Relaxed structures: P63/mmc Ti2AlN(0001) on P4/nmm ZrSiS(001)

5 cells of Ti2AlN(0001) on 3 of ZrSiS(001), with [1-100] along [110]; the film is strained by +1.1% and −2.7% in the plane and +0.6% along its normal. The learned potential PET-MAD placed the film on the substrate, for up to three pairs of terminations. DFT then relaxed up to 6 Å on each side of the interface, with the rest of the substrate held and the rest of the film rigid, and the same atoms of each slab alone.

The interface (10 Al, 10 N, 12 S, 12 Si, 20 Ti and 12 Zr atoms), relaxed in r2SCAN+rVV10:
76
Lattice="3.5438 3.5438 0 -7.0876 3.5438 0 0 0 40.96" pbc="T T F"
S -5.315 3.546 6.671
S -1.771 3.546 6.671
S 1.773 3.546 6.671
Zr -3.542 1.774 7.627
Zr 0.002 1.774 7.627
Zr -3.542 5.317 7.627
Si -0.002 0.001 9.787
Si -1.772 1.772 9.788
Si 1.772 1.772 9.788
Si -3.546 3.545 9.787
Si -0.002 3.545 9.787
Si -1.772 5.315 9.788
Zr -5.316 3.544 11.949
Zr -1.772 3.544 11.949
Zr 1.772 3.544 11.949
S -3.544 1.772 12.833
S 0 1.772 12.833
S -3.544 5.316 12.833
S -5.316 3.544 14.815
S -1.772 3.544 14.815
S 1.772 3.544 14.815
Zr -3.544 1.772 15.7
Zr 0 1.772 15.7
Zr -3.544 5.316 15.7
Si -1.77 1.769 17.88
Si -3.551 3.541 17.893
Si -0.002 3.546 17.886
Si -5.318 5.309 17.886
Si -1.781 5.31 17.881
Si -3.55 7.079 17.887
Zr -5.324 3.539 20.045
Zr -1.775 3.527 20.041
Zr 1.758 3.539 20.041
S 0.004 1.761 21.024
S -0.013 5.32 21.018
S -3.556 5.302 21.116
Ti -1.236 1.31 23.041
Ti 1.638 1.975 22.961
Ti -3.366 3.422 22.952
Ti -0.489 4.104 23.041
Ti -2.621 6.262 23.119
N -2.867 1.778 24.198
N -0.017 2.469 24.195
N 2.809 3.189 24.187
N -4.972 3.909 24.215
N -2.151 4.601 24.185
Ti 0.455 0.839 25.369
Ti -4.496 2.249 25.367
Ti -1.677 2.956 25.355
Ti 1.164 3.659 25.354
Ti -3.8 5.078 25.366
Al -1.174 1.325 27.61
Al 1.661 2.034 27.61
Al -3.3 3.451 27.61
Al -0.465 4.16 27.61
Al -2.591 6.286 27.61
Ti 0.471 0.845 29.822
Ti -4.491 2.263 29.822
Ti -1.656 2.972 29.822
Ti 1.179 3.68 29.822
Ti -3.782 5.098 29.822
N -2.84 1.787 30.994
N -0.005 2.495 30.994
N 2.83 3.204 30.994
N -4.967 3.913 30.994
N -2.131 4.622 30.994
Ti -1.19 1.31 32.171
Ti 1.645 2.019 32.171
Ti -3.316 3.436 32.171
Ti -0.481 4.145 32.171
Ti -2.607 6.271 32.171
Al 0.456 0.828 34.41
Al -1.67 2.955 34.41
Al 1.165 3.663 34.41
Al -3.796 5.081 34.41
Al -0.961 5.79 34.41

The strained slab of P63/mmc Ti2AlN(0001) alone (10 Al, 10 N and 20 Ti atoms), relaxed in r2SCAN+rVV10:
40
Lattice="3.5438 3.5438 0 -7.0876 3.5438 0 0 0 25.6" pbc="T T F"
Ti -1.242 1.268 7.122
Ti 1.593 1.976 7.122
Ti -3.368 3.394 7.122
Ti -0.533 4.102 7.122
Ti -2.66 6.229 7.122
N -2.893 1.742 8.263
N -0.058 2.451 8.263
N 2.777 3.16 8.263
N -5.019 3.868 8.263
N -2.184 4.577 8.263
Ti 0.416 0.798 9.428
Ti -1.71 2.924 9.428
Ti 1.125 3.633 9.428
Ti -3.837 5.051 9.428
Ti -1.002 5.759 9.428
Al -1.216 1.288 11.68
Al 1.619 1.997 11.68
Al -3.342 3.415 11.68
Al -0.507 4.124 11.68
Al -2.633 6.25 11.68
Ti 0.429 0.809 13.893
Ti -1.698 2.935 13.893
Ti 1.137 3.644 13.893
Ti -3.824 5.062 13.893
Ti -0.989 5.77 13.893
N -2.882 1.75 15.065
N -0.047 2.459 15.065
N 2.788 3.168 15.065
N -5.009 3.877 15.065
N -2.174 4.585 15.065
Ti -1.232 1.274 16.242
Ti 1.603 1.982 16.242
Ti -3.358 3.4 16.242
Ti -0.523 4.109 16.242
Ti -2.649 6.235 16.242
Al 0.414 0.792 18.48
Al -1.712 2.918 18.48
Al 1.123 3.627 18.48
Al -3.838 5.045 18.48
Al -1.003 5.753 18.48
